Relaxed structures: amorphous As39Ge11Sb11Te39

A learned potential made each cell by melting and quenching, and DFT then relaxed it at 0 K.

A cell of the glass, with its volume free (As39Ge11Sb11Te39), relaxed in r2SCAN+rVV10:
100
Lattice="14.7021 0 0 0 14.7021 0 0 0 14.7021" pbc="T T T"
Te 4.959 10.587 0.217
Te 7.485 1.694 0.543
Te 0.691 8.47 0.518
As 3.7 14.432 0.767
Sb 12.639 8.877 0.999
Te 13.592 12.869 1.047
Te 9.12 9.564 1.133
As 0.011 1.323 1.215
Te 3.745 3.382 1.244
As 3.068 12.081 1.34
As 8.091 5.677 1.372
Ge 9.399 3.498 1.564
As 6.979 13.015 1.92
Te 0.307 3.857 1.987
Te 12.135 6.421 2.282
As 5.712 9.443 2.435
As 1.952 0.354 2.45
As 5.255 14.607 2.732
As 3.183 6.802 2.812
As 11.609 11.942 2.9
Sb 9.515 7.327 2.953
As 0.687 12.93 2.952
As 3.353 9.228 3.132
As 13.457 10.306 3.12
Sb 9.038 13.731 3.496
As 3.96 12.646 3.624
Te 10.532 2.552 3.722
As 6.184 11.522 3.736
Te 5.953 3.922 3.939
As 1.068 6.939 4.054
As 13.961 14.52 4.263
Te 1.701 2.921 4.351
Te 9.271 11.048 4.453
Ge 4.601 6.052 4.648
As 6.671 7.367 4.89
As 12.023 13.187 4.992
Te 12.705 8.917 5.231
As 3.394 9.748 5.517
As 1.078 5.084 5.716
Te 7.712 0.094 5.797
As 1.831 7.943 6.229
Te 12.87 2.669 6.339
As 6.98 3.548 6.309
Ge 12.983 11.271 6.342
Te 10.157 5.828 6.35
Te 5.809 9.305 6.424
Sb 9.932 2.907 6.472
Te 0.852 11.675 6.57
Te 0.441 14.404 6.579
As 3.225 5.904 6.684
Ge 7.584 5.889 6.676
Te 3.477 1.684 6.752
Sb 8.758 12.767 7.43
Te 10.769 8.701 7.985
Sb 4.941 3.524 8.315
Te 13.726 6.555 8.448
Te 6.161 12.241 8.497
As 12.118 10.923 8.693
Ge 13.426 2.786 8.846
Te 6.642 7.149 8.788
Sb 2.586 2.006 9.44
Te 9.82 14.6 9.358
Te 0.671 4.538 9.481
Te 3.015 8.415 9.462
Te 6.976 1.903 9.562
As 14.199 10.027 9.694
As 3.091 11.067 9.711
As 0.796 12.139 9.773
Ge 5.977 14.243 10.138
Te 11.315 3.642 10.176
As 10.014 7.506 10.217
Te 13.71 0.549 10.257
Ge 12.091 6.17 10.417
Te 3.414 14.334 10.668
Sb 11.257 12.657 10.752
As 9.181 10.945 10.955
Ge 6.606 6.184 11.242
As 4.224 5.405 11.327
Ge 2.33 8.547 11.941
As 10.667 9.177 11.923
As 13.633 10.516 12.103
Te 8.58 4.667 12.176
As 3.012 10.903 12.227
Sb 13.496 2.486 12.284
As 4.347 3.12 12.288
As 0.821 12.097 12.339
Te 6.623 8.45 12.583
Te 6.509 13.546 12.626
Ge 0.01 8.415 12.718
Te 13.233 6.268 12.776
Sb 9.414 1.256 13.102
As 8.425 11.825 13.16
Te 1.178 1.165 13.533
Te 3.439 6.69 13.47
Ge 9.023 8.259 13.556
As 2.348 3.628 13.74
Te 10.414 13.443 13.931
As 9.695 5.981 14.177
Sb 5.961 3.953 14.285
Te 11.497 2.596 14.513

A cell of the glass, with its volume free (As39Ge11Sb11Te39), relaxed in r2SCAN+rVV10:
100
Lattice="14.6449 0 0 0 14.6449 0 0 0 14.6449" pbc="T T T"
Te 1.108 13.263 0.077
As 5.448 12.438 0.451
Te 4.548 0.217 0.797
Te 10.643 3.115 0.864
Te 12.443 10.875 1.418
As 8.993 14.605 1.368
As 14.203 4.839 1.624
Te 1.796 9.815 1.726
Te 14.33 1.43 1.834
Te 3.35 6.485 1.936
Ge 7.448 12.733 1.878
Sb 13.739 7.513 2.024
Te 8.428 10.336 1.971
Te 10.742 7.19 2.132
Ge 0.169 11.847 2.071
Te 7.283 5.945 2.282
Ge 5.875 3.717 2.476
As 4.454 11.703 2.63
Sb 5.782 9.376 2.747
Te 3.319 3.999 3.124
Te 10.835 13.853 3.109
Ge 5.282 0.387 3.324
Sb 10.525 4.621 3.547
As 7.064 2.04 3.821
As 13.209 4.504 3.81
As 11.081 1.667 4.034
As 6.211 12.907 3.991
As -0.001 13.304 4.065
As 13.566 2.032 4.189
Te 3.071 0.952 4.572
Te 14.151 7.501 4.796
As 0.601 9.932 4.88
As 2.281 13.122 5.12
As 13.365 11.473 5.192
Te 3.923 7.971 5.343
As 5.812 9.746 5.408
Sb 10.123 10.118 5.363
As 8.36 14.239 5.549
Te 7.925 8.12 5.642
As 6.015 2.703 5.964
Te 10.97 6.022 6.298
Te 10.269 1.221 6.521
As 8.011 4.086 6.671
As 13.765 14.585 6.777
Te 2.338 5.188 6.942
Te 9.02 12.095 7.006
Te 1.997 10.018 7.12
Te 6.424 0.386 7.158
As 1.529 14.065 7.312
As 2.076 2.647 7.472
As 11.834 3.858 7.495
As 13.123 12.279 7.521
Te 6.388 5.846 7.954
Te 10.969 9.477 7.964
Sb 8.223 8.252 8.539
As 0.752 12.013 8.463
As 13.727 5.093 8.571
As 4.152 2.728 8.786
As 8.345 2.946 8.875
Te 5.28 9.209 9.142
Te 4.185 13.027 9.127
Te 13.362 0.932 9.221
Ge 0.38 3.041 9.205
Sb 2.828 6.38 9.471
As 10.556 3.738 9.594
As 10.007 6.15 9.556
Sb 7.513 13.319 10.043
Te 10.239 14.094 10.084
Ge 4.226 0.746 10.254
As 6.941 4.575 10.255
Te 0.208 9.235 10.437
As 11.881 7.505 10.481
As 3.612 4.14 10.736
As 13.124 5.426 10.973
Ge 0.617 6.705 11.012
Ge 14.562 13.884 11.191
As 8.341 6.368 11.276
As 1.396 3.388 11.435
Ge 5.454 10.215 11.521
Te 6.489 0.835 11.606
Te 3.429 11.939 11.639
Te 7.753 11.323 12.018
Te 12.562 11.871 11.994
Te 2.323 1.022 12.089
Sb 10.27 1.034 12.415
Te 13.188 1.191 12.666
Te 11.015 8.412 12.819
As 5.377 6.48 12.881
Sb 14.133 9.759 13.138
As 9.153 4.879 13.171
Te 1.252 6.964 13.53
Te 5.146 8.874 13.805
As 1.886 10.858 13.882
As 9.755 13.515 13.941
Sb 3.339 5.126 14.099
Ge 10.93 6.218 14.254
As 12.614 4.405 14.406
Ge 7.073 5.404 14.378
Sb 12.406 13.36 14.478
Te 6.167 2.953 14.6

A cell of the glass, with its volume free (As39Ge11Sb11Te39), relaxed in r2SCAN+rVV10:
100
Lattice="14.5389 0 0 0 14.5389 0 0 0 14.5389" pbc="T T T"
Te 9.082 11.267 0.022
Sb 13.494 4.546 0.134
As 5.301 1.272 0.213
Te 7.46 13.629 0.394
Te 2.233 3.943 0.487
As 7.507 4.266 0.645
As 9.817 3.4 0.832
Ge 8.339 7.479 0.909
Ge 1.841 14.511 1.015
Te 10.988 7.349 1.104
Te 14.055 11.517 1.245
Te 3.707 12.701 1.253
Sb 7.154 9.792 1.508
Ge 2.034 10.697 1.475
Te 14.428 6.751 1.733
Te 11.052 12.648 2.137
As 4.075 4.793 2.235
As 13.072 1.13 2.376
Sb 9.078 0.225 2.513
Te 5.565 2.606 2.478
Te 13.003 3.748 2.815
Te 7.407 5.913 2.827
As 10.957 9.883 2.795
As 0.904 0.923 3.12
Ge 10.222 4.649 3.054
As 3.744 7.905 3.863
Te 8.632 9.246 3.917
Te 1.978 9.841 3.959
Sb 7.615 12.829 4.026
As 2.655 4.225 4.201
Te 12.858 9.58 4.351
As 0.395 13.368 4.428
Te 12.319 13.536 4.635
Te 9.595 2.476 4.664
As 2.033 6.494 5.04
As 5.026 11.249 5.336
Sb 6.322 0.453 5.464
Te 3.871 13.581 5.495
Te 12.29 6.484 5.742
As 9.614 12.004 5.676
As 4.623 4.31 5.754
As 5.053 8.04 6.039
Sb 13.739 2.988 6.197
Te 8.437 5.834 6.511
As 3.292 2.496 6.827
As 0.697 14.376 6.763
Ge 9.893 3.695 6.939
As 8.415 10.241 6.947
As 3.585 6.239 6.988
As 3.714 9.894 7.016
As 10.885 8.29 7.084
As 9.51 13.999 7.098
As 12.615 11.412 7.259
Ge 6.482 11.668 7.306
As 12.99 0.723 7.384
As 12.125 4.606 7.599
As 7.137 13.985 7.839
Te 1.299 3.929 7.863
As 6.557 3.827 8.146
Te 0.073 7.948 8.141
Te 0.46 12.153 8.122
As 9.781 6.637 8.629
As 8.604 2.392 8.651
As 12.43 9.334 8.745
Ge 10.961 12.729 8.669
Te 4.838 1.903 8.866
As 5.221 10.406 8.974
As 7.721 7.762 9.427
Te 9.423 10.699 9.41
Te 3.839 12.518 9.73
Ge 13.457 0.988 9.815
Te 6.301 5.602 10.112
Ge 0.915 8.473 10.525
Te 1.396 0.608 10.59
Te 9.661 3.365 10.798
Te 13.239 3.388 10.872
Te 3.17 4.326 10.856
As 3.322 8.436 10.856
Te 11.716 13.876 10.937
Te 7.967 13.68 11.038
Te 14.291 10.68 11.425
Te 11.323 7.572 11.519
As 1.158 2.899 11.901
Sb 8.699 8.461 11.877
Te 0.036 6.467 12.112
Sb 5.351 13.186 12.055
Ge 2.992 6.469 12.493
As 3.072 10.269 12.514
Sb 8.841 1.27 12.715
Te 6.344 2.671 12.796
Te 5.724 10.45 12.838
As 7.731 6.211 13.432
Sb 12.475 9.595 13.361
Sb 0.16 13.469 13.751
As 2.941 1.619 14.048
As 10.904 5.221 14.043
Te 5.294 6.888 14.035
Ge 0.138 8.185 14.103
Te 12.917 1.048 14.235
As 2.542 8.821 14.472

A cell of the glass, with its volume free (As39Ge11Sb11Te39), relaxed in r2SCAN+rVV10:
100
Lattice="14.625 0 0 0 14.625 0 0 0 14.625" pbc="T T T"
Te 11.283 2.204 0.089
As 0.45 2.541 0.438
As 3.649 3.757 0.372
Sb 13.115 10.58 0.718
As 2.687 1.495 0.856
Te 2.183 6.198 1.124
As 13.823 0.555 1.156
Te 8.002 0.617 1.46
Ge 8.097 12.633 1.547
Te 6.293 8.19 1.554
As 4.377 13.374 1.755
Te 1.174 13.505 1.88
Te 0.279 8.155 1.972
Sb 12.434 6.537 2.061
Te 2.76 10.145 2.068
Sb 7.398 5.684 2.386
Te 11.122 9.035 2.559
Te 5.972 11.56 2.7
Te 0.54 3.756 2.827
As 10.118 12.1 2.918
Te 4.866 0.846 3.268
Te 13.878 11.873 3.281
As 11.197 14.272 3.368
Te 4.955 5.462 3.815
Ge 8.986 0.567 3.9
As 13.027 2.815 3.971
Te 9.052 6.996 4.352
Sb 2.356 14.585 4.384
As 1.957 10.39 4.525
Te 8.89 3.079 4.602
As 8.768 11.61 4.943
Sb 12.329 9.868 5.212
As 3.484 12.267 5.204
As 7.557 13.749 5.301
As 12.568 4.831 5.434
As 0.137 6.075 5.68
Te 3.667 8.716 5.7
Ge 11.685 13.748 5.732
As 6.627 2.414 5.795
Ge 14.161 1.961 5.997
Ge 6.04 4.765 6.067
As 1.876 2.687 6.328
Te 14.251 13.922 6.425
Ge 8.015 6.134 6.516
As 10.7 11.623 6.489
As 11.372 7.893 6.906
Te 10.946 1.016 7.341
Ge 13.742 7.464 7.492
As 2.612 12.382 7.535
As 13.145 3.562 7.592
As 0.82 4.605 7.57
Te 0.096 9.943 7.711
Te 7.181 8.216 7.777
Sb 8.542 14.211 7.795
Te 6.231 11.429 7.886
Te 4.528 5.051 8.143
Te 9.598 4.979 8.191
Sb 3.012 9.789 8.183
As 4.697 13.525 8.246
Te 7.007 1.876 8.324
Te 2.088 1.433 8.613
Te 10.92 9.174 9.129
Ge 13.952 13.756 9.373
As 6.067 6.716 9.552
As 14.244 1.603 9.671
As 13.619 6.589 9.844
Te 1.631 6.498 9.998
As 7.871 5.074 10.184
Sb 7.575 11.345 10.428
Sb 13.414 9.229 10.521
Te 1.404 12.57 10.549
Te 11.935 12.846 10.625
As 4.639 13.509 10.753
Te 10.793 3 10.88
Te 7.28 14.11 11.056
As 5.079 11.134 11.361
As 9.219 6.776 11.471
Te 3.907 1.968 11.695
As 0.088 1.579 12.041
Te 1.957 8.448 12.023
Te 7.165 8.263 12.231
As 4.581 5.68 12.528
Ge 12.759 2.983 12.625
Te 7.019 2.62 12.847
As 2.667 4.048 12.761
Te 13.77 5.358 13.021
Te 11.638 8.959 13.003
Ge 9.517 3.408 13.14
Sb 13.276 13.985 13.198
Te 0.541 11.851 13.253
As 3.058 0.162 13.414
As 9.389 5.772 13.753
As 5.377 11.488 13.82
As 3.613 7.542 13.896
As 7.898 11.62 13.89
Ge 11.723 6.552 14.095
As 5.349 14 14.184
As 5.918 4.518 14.321
Sb 8.492 9.078 14.62
Te 11.163 12.499 14.553

A cell of the glass, with its volume free (As39Ge11Sb11Te39), relaxed in r2SCAN+rVV10:
100
Lattice="14.6962 0 0 0 14.6962 0 0 0 14.6962" pbc="T T T"
Te 3.402 5.605 0.091
Te 6.375 4.11 0.236
As 5.884 11.54 0.452
As 7.856 6.201 0.603
As 8.819 13.567 0.65
As 0.803 11.343 0.803
Te 10.667 3.902 0.854
Ge 8.38 2.629 1.041
As 13.778 13.032 1.333
Sb 5.926 7.829 1.531
As 2.771 12.759 1.498
Sb 1.043 6.005 1.825
As 11.805 11.777 2.213
As 4.292 10.925 2.268
Te 12.637 9.332 2.39
As 4.018 2.766 2.548
Sb 10.705 6.117 2.696
Te 8.116 9.244 2.691
Te 11.654 1.133 2.791
Ge 9.271 0.001 2.855
Ge 0.435 10.06 2.874
As 5.613 0.821 3.001
Te 0.359 2.532 3.054
As 7.826 1.933 3.332
Te 2.122 8.152 3.353
Sb 0.334 14.002 3.535
Sb 5.433 4.668 3.623
Te 13.239 6.148 4.145
Te 5.487 12.028 4.368
As 2.652 2.897 4.63
Te 9.304 4.857 4.706
As 11.815 12.213 4.673
Te 9.236 12.911 4.729
As 12.719 14.482 4.796
Ge 6.757 9.757 4.878
Sb 13.223 3.464 5.001
Te 0.469 11.524 5.014
As 10.3 8.88 5.323
As 5.49 0.771 5.433
Te 2.923 0.354 5.519
Te 5.183 7.871 5.871
As 3.36 9.787 6.046
Te 5.139 3.429 6.121
As 9.476 6.821 6.481
As 1.579 6.638 6.57
Te 12.558 9.154 6.626
Sb 10.559 1.665 6.696
Te 8.494 10.157 6.807
Te 0.287 3.345 7.261
As 1.55 8.972 7.499
Ge 11.797 6.614 7.617
As 4.913 10.75 7.702
Te 8.355 0.31 7.976
As 8.069 3.814 7.962
Te 14.579 13.665 8.118
Ge 12.165 0.069 8.257
As 0.229 5.723 8.415
Te 10.805 12.482 8.462
Te 10.721 3.779 8.563
As 2.769 5.85 8.62
Te 6.874 5.897 8.985
Sb 13.304 11.215 9.036
Te 3.421 12.514 9.086
As 4.987 9.009 9.469
As 2.645 8.184 9.571
Te 10.353 7.619 9.717
As 7.905 2.193 9.811
Te 1.949 1.62 9.935
As 5.427 2.685 10.194
Te 12.185 1.113 10.718
Te 14.302 8.3 10.905
Ge 4.479 10.976 10.929
As 6.202 4.806 11.282
Te 8.774 10.499 11.368
Sb 10.575 13.286 11.424
Sb 0.047 14.644 11.368
Te 6.708 12.348 11.535
Ge 3.364 14.492 11.54
Ge 3.01 3.485 11.61
As 0.71 4.484 11.632
Ge 11.976 7.248 11.665
Te 12.808 11.708 11.922
As 5.534 1.008 12.024
Te 8.716 4.314 12.031
Te 12.023 4.614 11.969
Ge 1.018 6.756 12.484
As 3.4 7.243 12.712
As 2.726 11.027 12.672
As 8.399 6.79 12.896
Te 3.458 1.676 13.58
As 10.625 7.497 13.761
Te 14.398 1.223 13.932
Sb 14.115 4.021 13.871
As 8.448 0.857 13.966
As 5.749 9.357 14.012
Te 9.687 9.938 13.991
As 4.002 12.707 13.972
As 3.28 9.193 14.194
Te 10.937 14.641 14.168
Te 14.396 7.567 14.584

A cell of the glass, with its volume free (As39Ge11Sb11Te39), relaxed in r2SCAN+rVV10:
100
Lattice="14.557 0 0 0 14.557 0 0 0 14.557" pbc="T T T"
Te 5.492 4.042 0.032
As 2.753 9.687 0.135
Ge 10.12 8.102 0.283
As 0.066 1.658 0.471
Te 10.994 0.023 0.555
Te 12.686 10.803 0.662
As 0.098 13.752 0.745
As 4.692 11.086 0.894
As 13.99 7.32 1.029
Te 7.608 7.751 1.145
Te 11.154 3.744 1.453
As 14.44 4.96 1.541
As 3.011 7.788 1.704
Sb 8.64 12.332 1.701
Te 8.323 1.728 1.777
As 6.671 14.187 1.904
Te 3.355 1.803 2.056
As 6.617 3.634 2.384
Te 0.422 10.766 2.447
Ge 12.877 14.281 2.47
Te 11.012 8.74 2.727
As 14.069 1.847 2.908
Sb 9.421 6.345 2.894
As 0.86 8.155 2.902
As 3.824 12.34 2.921
As 4.51 8.905 3.294
Te 1.791 5.085 3.436
Sb 1.674 0.265 3.701
As 5.29 2.027 3.793
Te 7.703 10.896 3.94
As 2.883 10.49 4.261
As 5.792 12.637 4.48
Te 12.423 5.36 4.939
Ge 12.149 13.443 4.857
Te 4.438 6.963 5.042
Te 10.128 2.208 5.107
Te 9.567 14.054 5.196
Te 8.222 5.718 5.288
Sb 0.161 3.764 5.4
Sb 4.056 3.631 5.628
Te 12.975 11.071 5.712
As 13.291 7.691 5.783
As 1.151 7.236 6.083
Sb 6.865 8.14 6.132
Te 2.585 1.262 6.236
Te 4.537 11.103 6.262
Te 13.433 0.422 6.566
Te 9.829 8.782 6.574
Ge 9.738 11.381 7.214
As 11.575 2.208 7.288
Te 6.433 3.519 7.273
As 1.168 5.194 7.481
As 1.563 9.179 7.548
Ge 12.843 7.309 8.153
Te 7.184 11.331 8.29
Sb 6.313 14.009 8.278
As 4.247 6.362 8.415
Ge 13.155 10.971 8.376
As 10.665 0.195 8.465
As 6.702 6.801 8.456
As 13.544 5.022 8.619
As 2.038 12.437 8.794
As 3.624 8.707 8.934
Te 10 4.696 8.98
As 14.314 8.969 9.21
Sb 10.451 7.771 9.307
As 14.249 12.867 9.529
As 2.718 0.098 9.649
Te 8.393 0.848 9.625
Te 10.901 10.936 9.685
As 5.886 3.336 9.876
Te 7.092 8.723 10.267
Te 2.382 3.643 10.435
Te 12.216 0.77 10.561
Ge 7.996 4.497 10.635
As 4.47 5.262 10.628
As 4.921 14.159 10.654
Ge 2.453 11.197 10.909
As 2.354 8.696 11.05
Te 14.337 5.556 11.123
Sb 11.599 3.321 11.667
As 4.688 11.917 11.735
Te 12.311 7.51 11.83
Te 14.472 11.426 11.797
Te 1.512 0.193 12.015
Te 7.53 6.591 12.145
Te 8.935 2.801 12.544
Te 7.855 13.258 12.644
As 5.507 1.934 12.897
Te 4.268 8.45 12.864
Sb 2.823 2.481 13.023
Te 10.141 10.081 13.123
As 12.932 12.95 13.696
As 11.379 6.103 13.941
As 3.868 12.888 13.882
Te 1.198 6.032 14.103
Sb 7.521 10.783 14.088
Ge 5.916 14.291 14.104
Ge 12.281 2.181 14.205
Ge 9.16 4.818 14.383
